Relaxed structures from a DFT study of these cases:
- Ge on Ga's site with added H near the interface of amorphous Al2O3 on amorphous InGa3Zn2O8
- Ge on Ga's site near the interface of amorphous Al2O3 on amorphous InGa3Zn2O8

They can include metastable forms and reference structures, such as a clean host or a free molecule. Learned potentials proposed many of the starting structures, and made any amorphous part.

A periodic cell (Al52Ga29GeHIn10O158Zn20, charge +2), relaxed in HSE06:
271
Lattice="11 0 0 0 11 0 0 0 25.3497" pbc="T T T"
Ga 8.365 3.89 0.199
O 7.829 9.37 0.237
O 0.281 9.902 0.281
In 2.533 3.888 0.387
Zn 7.285 0.263 0.573
Zn 3.6 0.688 0.665
O 5.61 7.187 0.716
Ga 5.548 5.232 0.936
Ga 9.568 9.108 0.921
Ga 3.44 7.317 0.978
O 3.689 5.449 1.127
O 8.93 5.458 1.134
O 5.801 3.183 1.195
In 10.957 6.186 1.206
O 1.513 7.703 1.178
O 8.999 2.839 1.595
Zn 10.943 2.895 1.637
O 0.372 1.01 1.721
O 2.986 2.31 1.68
O 3.287 10.142 1.762
Zn 1.454 9.658 1.878
O 6.26 0.369 2.218
O 9 10.499 2.191
O 9.87 7.789 2.311
O 0.722 4.502 2.355
Ga 6.05 2.118 2.626
Zn 8.304 6.44 2.725
O 5.986 5.506 2.782
O 3.926 7.812 2.759
Ga 10.328 0.383 3.087
O 7.238 8.001 3.107
Zn 8.653 3.73 3.204
Ga 5.61 7.282 3.301
In 7.303 10.008 3.438
Ga 2.813 2.033 3.459
Ga 3.859 9.929 3.465
O 0.393 9.832 3.594
O 4.647 2.577 3.869
Zn 4.722 4.608 3.867
O 0.927 6.751 3.939
Ga 10.681 8.096 3.949
O 7.284 2.487 3.955
Ga 1.234 4.851 4.085
O 2.869 0.386 4.178
O 10.034 1.744 4.324
O 8.725 5.261 4.27
Zn 2.776 7.166 4.273
O 5.429 9.793 4.398
O 1.753 2.982 4.587
O 3.093 5.241 4.708
O 2.966 8.93 5.026
Zn 1.588 10.334 5.119
O 8.461 10.676 5.057
Ga 8.321 1.542 5.195
O 5.187 7.226 5.165
Ga 5.47 2.537 5.561
O 5.902 4.331 5.62
O 9.988 8.046 5.626
Zn 10.741 2.894 5.819
O 0.504 4.714 5.836
Ga 4.633 8.847 5.911
In 7.839 4.95 6.134
O 6.661 1.312 6.208
Zn 4.795 5.87 6.422
O 8.79 2.889 6.484
In 2.431 3.9 6.519
Zn 10.695 6.355 6.551
In 9.094 9.582 6.722
O 0.582 10.282 6.726
O 4.058 2.497 6.766
O 4.555 10.431 6.959
Ga 6.312 10.879 7.283
O 7.064 9.229 7.375
O 0.961 2.519 7.477
O 9.102 5.793 7.458
O 1.268 7.071 7.481
Zn 1.388 0.642 7.783
O 3.612 5.117 7.789
O 6.238 6.005 7.753
O 4.21 8.059 7.817
Ga 0.805 8.755 7.822
O 8.901 0.289 8.111
In 8.038 2.207 8.446
Ga 4.416 1.896 8.452
O 10.06 8.84 8.486
Ga 3.747 9.793 8.527
O 6.074 1.073 8.746
Zn 2.756 6.683 8.712
O 3.108 0.692 8.828
In 6.146 7.82 8.751
Ga 5.386 4.8 8.951
O 1.995 9.459 9.001
O 7.07 3.937 9.055
Ga 0.366 2.764 9.241
Zn 8.745 5.058 9.177
O 9.641 3.229 9.538
O 0.285 0.887 9.721
O 4.449 3.269 9.675
Ga 9.61 10.973 9.826
O 1.576 3.993 9.91
Ga 9.393 7.963 9.937
O 5.186 9.693 9.884
O 4.804 6.27 10.113
O 7.639 7.536 10.095
Zn 1.988 0.037 10.391
O 9.86 6.246 10.417
Zn 6.32 0.416 10.625
O 8.221 1.039 10.581
O 1.961 6.89 10.614
H 4.57 9.512 10.64
Ga 3.051 3.364 10.854
O 9.803 9.499 11.008
In 0.565 5.405 11.209
O 3.064 9.747 11.403
O 2.454 1.746 11.519
In 9.153 2.597 11.719
Zn 7.946 6.301 11.735
Ge 4.53 6.287 11.855
Ga 2.169 8.231 11.867
O 5.308 1.02 12.137
O 10.967 3.538 12.099
O 3.702 4.674 12.079
O 8.179 4.435 12.153
O 6.091 6.772 12.481
Zn 3.68 0.15 12.644
O 10.297 1.033 12.813
Ga 1.062 1.527 12.802
O 3.558 7.382 12.889
Ga 9.868 9.121 12.861
O 8.508 7.835 12.959
O 0.646 8.322 12.995
O 0.62 5.656 13.291
O 1.958 0.037 13.514
Ga 6.216 1.845 13.475
O 8.053 2.081 13.633
Ga 6.805 8.208 13.627
O 6.021 3.651 13.715
O 6.573 10 13.802
Al 0.172 4.063 13.894
Zn 4.149 4.066 13.852
Al 7.843 4.091 13.854
O 1.419 2.791 14.02
Al 0.703 7.062 14.29
O 9.722 10.005 14.456
Ga 9.458 0.924 14.593
O 9.535 4.015 14.609
O 7.518 5.612 14.803
Al 3.79 7.483 14.907
O 4.236 5.686 15.024
O 5.788 7.59 15.106
O 3.425 9.293 15.065
O 5.536 1.331 15.156
O 2.13 6.795 15.22
Al 2.042 10.458 15.159
Al 6.506 10.811 15.344
O 10.351 7.274 15.357
O 3.338 3.414 15.54
Al 5.908 5.765 15.654
O 10.581 1.909 15.85
Al 1.515 2.502 15.811
O 0.864 4.3 15.807
Al 8.796 6.477 15.764
O 8.092 0.357 15.924
Al 2.552 5.122 15.854
O 2.339 0.949 16.037
Al 9.985 8.988 15.981
O 0.722 9.634 16.031
O 8.29 8.205 16.082
Al 4.837 2.676 16.212
Al 9.837 3.539 16.391
O 5.868 4.108 16.503
O 5.783 9.767 16.535
Al 4.115 9.354 16.74
Al 6.647 8.197 16.78
O 9.04 5.161 16.947
O 8.158 2.85 16.97
O 4.06 7.627 16.961
O 6.74 6.365 17.193
Al 7.383 4.396 17.394
Al 8.041 1.189 17.497
O 2.638 5.298 17.591
O 2.947 10.19 17.619
O 4.39 1.927 17.69
O 1.634 2.575 17.75
Al 1.204 9.619 17.768
Al 2.764 1.018 17.919
Al 2.923 6.963 18.145
O 10.269 9.121 18.077
O 10.422 3.47 18.184
O 1.475 7.955 18.232
O 6.62 0.593 18.347
Al 1.288 4.33 18.363
O 9.469 0.821 18.468
Al 0.024 1.806 18.531
O 6.937 8.514 18.498
O 0.995 0.217 18.567
O 0.22 5.725 18.593
Al 9.565 5.057 18.958
Al 7.346 6.814 18.963
Al 10.843 7.429 18.961
O 7.603 4.777 19.103
O 9.093 6.859 19.071
Al 5.224 1.528 19.233
Al 9.565 10.259 19.333
Al 6.467 10.034 19.436
O 4.787 9.347 19.608
O 3.475 0.914 19.675
O 3.563 6.781 19.754
O 6.054 2.892 20.14
O 1.995 4.242 20.066
O 6.054 6.428 20.115
O 0.582 1.903 20.235
O 8.079 10.108 20.217
Al 1.093 0.154 20.467
Al 6.229 4.682 20.541
O 5.802 0.442 20.638
Al 4.996 7.832 20.609
O 2.185 9.729 20.582
O 9.881 4.699 20.678
O 0.271 7.491 20.678
Al 3.86 10.444 20.672
Al 3.044 5.495 20.822
O 10.55 10.323 20.756
Al 1.409 3.031 21.241
O 4.463 4.591 21.399
Al 6.675 1.797 21.484
Al 0.14 5.822 21.539
Al 1.811 8.147 21.527
O 6.347 8.653 21.522
O 1.899 6.257 21.915
O 3.688 8.202 21.862
Al 7.723 9.592 21.876
O 8.347 2.346 21.961
O 7.275 4.868 22.036
Al 8.957 4.203 22.135
O 2.776 2.439 22.248
O 1.101 0.403 22.261
O 0.526 3.994 22.384
O 3.998 10.924 22.478
Al 10.723 10.179 22.577
Al 4.224 3.365 22.652
O 9.195 9.059 22.709
O 7.214 0.111 22.843
O 5.705 2.419 22.844
O 9.882 6.024 22.78
Al 2.568 0.817 23.03
O 0.906 8.828 23.033
Al 6.656 5.769 23.434
O 5.094 6.414 23.427
Al 8.558 1.388 23.462
Al 9.336 7.475 23.535
Al 4.283 7.921 23.469
Al 5.474 10.808 23.479
O 10.047 0.483 23.864
O 9.336 3.74 23.925
O 7.662 7.117 24.018
Al 0.098 3.974 24.052
O 5.472 9.146 24.105
O 4.116 3.453 24.415
O 2.964 8.03 24.636
O 2.172 0.554 24.689
Al 5.78 2.6 24.754
O 6.691 4.581 24.815
Al 1.126 8.396 24.775
O 5.248 0.822 24.925
O 7.589 1.936 24.852
O 0.973 5.152 25.008
O 10.332 7.72 24.987
Al 6.642 8.181 25.036
O 0.589 2.603 25.057
Al 0.456 0.755 25.207

A periodic cell (Al52Ga29GeHIn10O158Zn20, charge +1, net moment 1 μB), relaxed in HSE06:
271
Lattice="11 0 0 0 11 0 0 0 25.3497" pbc="T T T"
Ga 8.357 3.931 0.224
O 7.842 9.361 0.209
O 0.25 9.9 0.256
In 2.518 3.902 0.399
Zn 7.515 0.306 0.684
Zn 3.573 0.692 0.656
O 5.598 7.2 0.717
Ga 5.526 5.246 0.947
Ga 9.558 9.077 0.91
Ga 3.406 7.333 0.977
O 3.668 5.469 1.125
O 5.769 3.193 1.198
O 8.923 5.482 1.165
In 10.953 6.182 1.227
O 1.485 7.716 1.171
O 8.977 2.856 1.6
O 0.326 0.985 1.726
O 2.954 2.309 1.668
Zn 10.926 2.878 1.659
O 3.246 10.127 1.716
Zn 1.401 9.707 1.867
O 8.951 10.535 2.119
O 6.264 0.362 2.182
O 9.852 7.788 2.317
O 0.728 4.486 2.354
Ga 6.028 2.103 2.611
O 3.894 7.822 2.746
O 5.961 5.521 2.79
Zn 8.284 6.413 2.788
Ga 10.25 0.382 3.11
O 7.227 7.999 3.127
Zn 8.678 3.685 3.272
Ga 5.582 7.301 3.3
Ga 2.8 2.023 3.448
Ga 3.801 9.89 3.423
In 7.258 10.011 3.455
O 0.333 9.832 3.571
O 4.63 2.535 3.863
O 7.262 2.465 3.933
Zn 4.757 4.566 3.899
O 0.933 6.72 3.915
Ga 10.69 8.071 3.946
O 2.818 0.36 4.127
Ga 1.25 4.818 4.094
O 9.987 1.842 4.253
O 8.693 5.237 4.335
Zn 2.786 7.136 4.296
O 5.372 9.771 4.345
O 1.747 2.964 4.578
O 3.103 5.207 4.729
O 8.612 10.694 4.91
O 2.899 8.931 4.999
O 5.078 7.239 5.137
Zn 1.535 10.341 5.089
Ga 8.284 1.53 5.19
Ga 5.456 2.455 5.566
O 5.893 4.253 5.619
O 10 8.004 5.622
Zn 10.736 2.856 5.809
O 0.522 4.679 5.852
Ga 4.562 8.882 5.901
O 6.626 1.165 6.118
In 7.817 4.951 6.236
Zn 4.781 5.835 6.369
O 8.767 2.838 6.497
In 2.429 3.87 6.559
Zn 10.697 6.314 6.552
In 9.135 9.604 6.654
O 0.477 10.276 6.662
O 4.039 2.481 6.773
O 4.516 10.42 6.96
O 7.087 9.2 7.067
O 0.952 2.392 7.393
O 1.283 7.058 7.425
Ga 6.278 10.822 7.387
O 9.184 5.723 7.542
O 6.331 6.013 7.565
Zn 1.518 0.529 7.742
Ga 0.787 8.736 7.74
O 3.676 5.119 7.821
O 4.172 8.022 7.802
O 8.801 0.207 8.091
Ga 4.436 1.937 8.479
In 8.03 2.181 8.458
In 6.212 7.881 8.485
O 10.065 8.799 8.5
O 6.118 1.188 8.695
Zn 2.778 6.728 8.655
Ga 3.854 9.778 8.653
O 2.001 9.565 8.792
O 3.167 0.718 8.884
Ga 5.462 4.807 8.898
O 7.14 3.981 8.985
Ga 0.337 2.65 9.149
Zn 8.883 5.002 9.273
O 5.556 9.727 9.467
O 9.638 3.149 9.555
O 0.218 0.81 9.66
O 4.488 3.298 9.714
O 1.58 3.843 9.735
Ga 9.566 10.898 9.781
O 7.709 7.556 9.973
Ga 9.545 7.887 9.997
O 5.346 6.25 10.085
Zn 1.886 10.968 10.327
O 1.98 6.943 10.528
Zn 6.299 0.213 10.551
O 8.216 0.972 10.581
O 10.041 6.205 10.553
Ga 3.007 3.211 10.809
O 9.848 9.468 11.023
In 0.982 5.257 11.249
Ge 6.678 6.621 11.187
O 3.026 9.718 11.233
O 2.374 1.597 11.459
In 9.184 2.512 11.727
Ga 2.298 8.188 11.851
O 5.301 0.958 12.055
O -0.001 3.511 12.099
O 2.926 4.475 12.103
O 8.293 4.426 12.205
O 6.001 7.808 12.263
Zn 9.277 6.061 12.444
Zn 3.649 0.083 12.472
H 4.497 7.662 12.624
O 10.281 0.981 12.849
Ga 1.069 1.475 12.801
Ga 10.033 9.235 12.887
O 0.73 8.318 13.009
O 3.602 7.576 13.057
O 8.72 7.857 13.059
O 0.177 5.725 13.286
Ga 6.142 1.829 13.398
Zn 4.182 4.434 13.48
O 1.977 10.987 13.496
O 7.987 2.084 13.625
O 5.961 3.681 13.579
Ga 6.997 8.431 13.692
Al 0.129 4.017 13.909
Al 7.803 4.013 13.864
O 6.779 10.202 13.883
O 1.313 2.708 14.061
Al 0.655 7.076 14.313
O 9.782 10.039 14.515
O 9.497 3.907 14.632
Ga 9.463 0.942 14.656
O 7.564 5.627 14.749
Al 3.78 7.53 14.901
O 4.286 5.733 14.982
O 5.54 1.416 15.142
O 2.127 6.734 15.125
O 5.878 7.653 15.077
O 3.437 9.332 15.131
Al 2.071 10.482 15.154
Al 6.531 10.944 15.421
O 3.299 3.459 15.506
O 10.374 7.298 15.464
Al 5.949 5.823 15.599
Al 1.561 2.532 15.817
O 0.841 4.323 15.76
Al 2.579 5.105 15.809
Al 8.776 6.528 15.823
O 8.132 0.414 16
O 2.366 0.965 16.049
O 10.577 1.892 15.959
Al 10.026 9.025 16.037
Al 4.803 2.764 16.143
O 8.306 8.275 16.076
O 0.769 9.654 16.057
Al 9.843 3.541 16.412
O 5.898 4.162 16.438
O 5.792 9.825 16.539
Al 6.66 8.254 16.752
Al 4.132 9.386 16.769
O 9.052 5.173 16.944
O 4.072 7.642 16.944
O 8.159 2.886 17.028
O 6.805 6.405 17.146
Al 7.379 4.432 17.386
Al 8.066 1.238 17.559
O 2.629 5.323 17.555
O 4.42 2 17.657
O 2.99 10.228 17.676
O 1.655 2.61 17.75
Al 1.254 9.658 17.783
Al 2.8 1.066 17.909
Al 2.929 6.974 18.127
O 10.275 9.155 18.078
O 10.445 3.505 18.195
O 1.492 7.983 18.226
O 6.624 0.621 18.351
Al 1.294 4.357 18.361
O 9.476 0.857 18.53
Al 0.042 1.828 18.51
O 6.928 8.542 18.483
O 1.005 0.245 18.572
O 0.23 5.758 18.595
Al 9.572 5.087 18.946
Al 10.854 7.461 18.947
Al 7.349 6.846 18.951
O 9.1 6.894 19.044
O 7.595 4.828 19.093
Al 5.237 1.581 19.209
Al 9.567 10.277 19.347
Al 6.466 10.066 19.43
O 4.793 9.377 19.618
O 3.504 0.976 19.656
O 3.56 6.799 19.74
O 6.066 2.931 20.132
O 1.991 4.268 20.067
O 6.049 6.462 20.098
O 0.59 1.929 20.228
O 8.074 10.113 20.22
Al 1.084 0.183 20.47
Al 6.228 4.72 20.54
O 5.8 0.48 20.629
Al 4.99 7.86 20.612
O 2.199 9.774 20.582
O 9.871 4.731 20.667
O 0.272 7.528 20.666
Al 3.876 10.506 20.659
Al 3.038 5.523 20.82
O 10.552 10.334 20.764
Al 1.4 3.057 21.244
O 4.457 4.619 21.392
Al 6.663 1.835 21.487
Al 0.128 5.855 21.525
Al 1.81 8.18 21.524
O 6.338 8.661 21.536
O 1.882 6.276 21.908
O 3.677 8.2 21.862
Al 7.707 9.609 21.884
O 8.338 2.37 21.972
O 7.27 4.897 22.034
Al 8.96 4.242 22.143
O 1.09 0.432 22.263
O 2.769 2.467 22.253
O 0.494 4.003 22.386
O 3.994 10.948 22.47
Al 10.716 10.199 22.583
Al 4.216 3.401 22.659
O 9.185 9.077 22.708
O 7.192 0.126 22.841
O 5.704 2.469 22.843
O 9.859 6.054 22.753
Al 2.562 0.838 23.034
O 0.9 8.848 23.027
Al 6.645 5.776 23.445
O 5.081 6.417 23.425
Al 8.524 1.389 23.461
Al 9.315 7.491 23.533
Al 4.272 7.926 23.471
Al 5.457 10.823 23.504
O 10.022 0.496 23.859
O 9.316 3.79 23.941
O 7.645 7.127 24.017
Al 0.082 3.974 24.062
O 5.452 9.156 24.111
O 4.102 3.495 24.416
O 2.944 8.027 24.627
O 2.137 0.56 24.682
Al 5.757 2.601 24.766
O 6.686 4.598 24.832
Al 1.109 8.397 24.77
O 5.166 0.87 24.892
O 7.575 1.924 24.865
O 0.959 5.156 25.01
O 10.325 7.706 24.976
Al 6.63 8.196 25.041
O 0.555 2.603 25.065
Al 0.427 0.76 25.208

A periodic cell (Al52Ga29GeHIn10O158Zn20), relaxed in HSE06:
271
Lattice="11 0 0 0 11 0 0 0 25.3497" pbc="T T T"
Ga 8.365 3.94 0.226
O 7.847 9.357 0.207
O 0.253 9.9 0.254
In 2.52 3.901 0.392
Zn 7.524 0.308 0.689
Zn 3.576 0.696 0.661
O 5.612 7.189 0.719
Ga 5.529 5.242 0.949
Ga 9.56 9.078 0.914
Ga 3.4 7.328 0.977
O 3.669 5.467 1.116
O 5.763 3.192 1.197
O 8.921 5.494 1.161
In 10.952 6.186 1.233
O 1.483 7.717 1.171
O 8.982 2.865 1.597
O 0.315 0.982 1.73
O 2.947 2.314 1.667
Zn 10.931 2.878 1.663
O 3.239 10.124 1.703
Zn 1.393 9.72 1.873
O 8.948 10.541 2.11
O 6.258 0.364 2.172
O 9.851 7.793 2.321
O 0.721 4.492 2.353
Ga 6.02 2.103 2.614
O 3.893 7.819 2.732
O 5.96 5.52 2.789
Zn 8.279 6.405 2.796
Ga 10.233 0.39 3.125
O 7.228 7.999 3.123
Zn 8.691 3.667 3.289
Ga 5.58 7.304 3.295
Ga 3.79 9.89 3.413
In 7.252 10.014 3.45
Ga 2.792 2.037 3.45
O 0.325 9.841 3.572
O 4.622 2.531 3.864
O 7.261 2.459 3.922
Zn 4.76 4.566 3.908
O 0.929 6.733 3.909
Ga 10.685 8.08 3.953
O 2.806 0.366 4.103
Ga 1.244 4.827 4.092
O 9.969 1.867 4.251
O 8.684 5.232 4.338
Zn 2.789 7.141 4.295
O 5.367 9.762 4.317
O 1.733 2.973 4.576
O 3.092 5.21 4.71
O 8.623 10.708 4.881
O 2.897 8.942 4.976
O 5.057 7.238 5.119
Zn 1.539 10.353 5.091
Ga 8.258 1.533 5.203
Ga 5.431 2.447 5.582
O 5.879 4.245 5.61
O 9.98 8.016 5.624
Zn 10.709 2.878 5.819
O 0.506 4.697 5.843
Ga 4.569 8.896 5.892
O 6.603 1.154 6.115
In 7.796 4.957 6.244
Zn 4.764 5.84 6.364
O 8.745 2.848 6.498
In 2.405 3.894 6.569
Zn 10.681 6.324 6.565
In 9.079 9.606 6.643
O 0.46 10.307 6.644
O 4.011 2.506 6.775
O 4.477 10.472 6.903
O 7.026 9.209 6.998
O 0.927 2.426 7.394
O 1.252 7.092 7.428
Ga 6.236 10.828 7.439
O 9.173 5.724 7.546
O 6.319 6.021 7.535
Zn 1.486 0.561 7.74
Ga 0.758 8.772 7.729
O 3.637 5.156 7.804
O 4.147 8.063 7.752
O 8.753 0.215 8.062
Ga 4.416 1.992 8.492
In 8.016 2.201 8.472
In 6.182 7.895 8.47
O 10.046 8.872 8.509
Ga 3.817 9.826 8.587
O 6.101 1.26 8.692
Zn 2.758 6.752 8.661
O 1.98 9.6 8.771
O 3.146 0.759 8.869
Ga 5.463 4.876 8.935
O 7.123 4.013 8.988
Ga 0.32 2.673 9.159
Zn 8.844 5.017 9.289
O 5.549 9.83 9.338
O 0.203 0.817 9.632
O 9.618 3.154 9.554
O 4.462 3.363 9.712
O 1.552 3.881 9.739
Ga 9.567 10.854 9.732
O 7.664 7.735 9.925
O 5.317 6.394 10.012
Ga 9.488 7.914 9.989
Zn 1.875 10.989 10.325
Zn 6.295 0.214 10.542
O 1.938 6.946 10.519
O 8.223 0.927 10.564
O 9.962 6.218 10.556
Ga 2.981 3.254 10.815
O 9.878 9.467 11.028
Ge 6.633 6.737 11.224
O 3.001 9.723 11.216
In 0.91 5.28 11.271
O 2.389 1.613 11.448
In 9.218 2.417 11.734
Ga 2.293 8.182 11.841
O 5.314 0.937 12.058
O 0.06 3.417 12.08
O 2.94 4.496 12.118
O 5.907 8.11 12.122
O 8.362 4.229 12.255
Zn 8.816 6.077 12.265
Zn 3.653 0.076 12.452
H 4.512 7.803 12.589
Ga 1.085 1.511 12.798
O 10.313 0.946 12.878
Ga 10.029 9.213 12.894
O 3.622 7.59 13.031
O 0.733 8.301 13.009
O 8.665 7.899 13.087
O 0.253 5.663 13.286
Ga 6.174 1.727 13.444
Zn 4.261 4.427 13.428
O 1.999 0.011 13.497
O 5.992 3.595 13.613
Ga 6.921 8.523 13.602
O 8.013 1.989 13.721
Al 7.84 3.912 13.903
Al 0.12 3.989 13.871
O 6.776 10.287 13.925
O 1.312 2.708 14.103
Al 0.675 7.03 14.28
O 9.796 10.022 14.529
Ga 9.477 0.917 14.693
O 9.534 3.853 14.662
O 7.594 5.568 14.745
Al 3.79 7.506 14.867
O 4.315 5.713 14.953
O 5.91 7.648 15.031
O 2.146 6.707 15.118
O 3.438 9.313 15.123
Al 2.078 10.475 15.145
O 5.548 1.398 15.203
O 10.405 7.278 15.437
O 3.299 3.442 15.543
Al 6.557 10.954 15.497
Al 5.976 5.806 15.573
Al 1.574 2.513 15.85
Al 2.589 5.083 15.814
Al 8.812 6.506 15.78
O 0.841 4.29 15.866
O 10.605 1.854 16.022
Al 10.046 8.997 16.028
O 8.171 0.367 16.069
O 2.382 0.941 16.068
O 8.348 8.237 16.112
O 0.786 9.644 16.066
Al 4.812 2.762 16.16
Al 9.907 3.541 16.428
O 5.914 4.152 16.442
O 5.801 9.794 16.554
Al 6.687 8.23 16.732
Al 4.138 9.361 16.751
O 9.077 5.174 16.945
O 4.092 7.621 16.932
O 8.191 2.882 17.039
O 6.801 6.391 17.136
Al 7.404 4.429 17.37
Al 8.1 1.243 17.589
O 2.658 5.315 17.563
O 4.43 1.999 17.679
O 3.02 10.203 17.694
O 1.676 2.582 17.782
Al 1.275 9.643 17.787
Al 2.82 1.046 17.92
Al 2.955 6.964 18.124
O 10.3 9.138 18.1
O 10.464 3.496 18.224
O 1.515 7.968 18.232
Al 1.3 4.349 18.333
O 6.637 0.62 18.351
Al 0.061 1.811 18.511
O 6.94 8.53 18.473
O 1.024 0.224 18.585
O 9.49 0.849 18.578
O 0.243 5.753 18.601
Al 9.585 5.082 18.946
Al 7.362 6.836 18.935
Al 10.868 7.455 18.949
O 7.605 4.821 19.084
O 9.111 6.885 19.062
Al 5.249 1.575 19.219
Al 6.484 10.062 19.4
Al 9.577 10.254 19.36
O 3.524 0.957 19.671
O 3.579 6.796 19.744
O 4.827 9.365 19.65
O 6.08 2.928 20.136
O 1.995 4.262 20.06
O 6.068 6.457 20.096
O 0.601 1.91 20.239
O 8.075 10.076 20.224
Al 1.092 0.168 20.478
Al 6.245 4.716 20.53
O 5.828 0.477 20.635
Al 5.011 7.845 20.631
O 2.211 9.76 20.593
O 9.877 4.724 20.673
O 0.284 7.521 20.67
Al 3.887 10.489 20.67
Al 3.045 5.513 20.808
O 10.558 10.32 20.779
Al 1.409 3.053 21.236
O 4.467 4.614 21.387
Al 6.672 1.835 21.488
Al 0.137 5.848 21.521
Al 1.821 8.167 21.528
O 6.345 8.614 21.601
O 1.894 6.263 21.905
O 3.685 8.191 21.871
Al 7.707 9.588 21.892
O 8.345 2.36 21.981
O 7.279 4.891 22.034
Al 8.968 4.235 22.146
O 2.778 2.459 22.249
O 1.101 0.414 22.273
O 0.504 3.994 22.388
O 4.005 10.94 22.477
Al 10.724 10.188 22.592
Al 4.223 3.398 22.653
O 9.191 9.069 22.717
O 5.713 2.467 22.844
O 9.875 6.05 22.756
O 7.2 0.108 22.855
Al 2.572 0.834 23.037
O 0.906 8.834 23.032
Al 6.651 5.77 23.445
O 5.085 6.406 23.436
Al 8.524 1.371 23.464
Al 9.322 7.483 23.537
Al 4.283 7.918 23.478
Al 5.464 10.814 23.515
O 10.027 0.491 23.863
O 9.321 3.796 23.943
O 7.654 7.116 24.023
Al 0.086 3.976 24.061
O 5.449 9.152 24.136
O 4.105 3.493 24.41
O 2.947 8.018 24.627
O 2.141 0.567 24.686
Al 5.763 2.602 24.765
O 6.69 4.589 24.831
Al 1.113 8.393 24.775
O 5.165 0.872 24.891
O 7.579 1.918 24.865
O 0.961 5.158 25.011
O 10.329 7.704 24.981
Al 6.639 8.188 25.046
O 0.556 2.604 25.067
Al 0.429 0.761 25.211
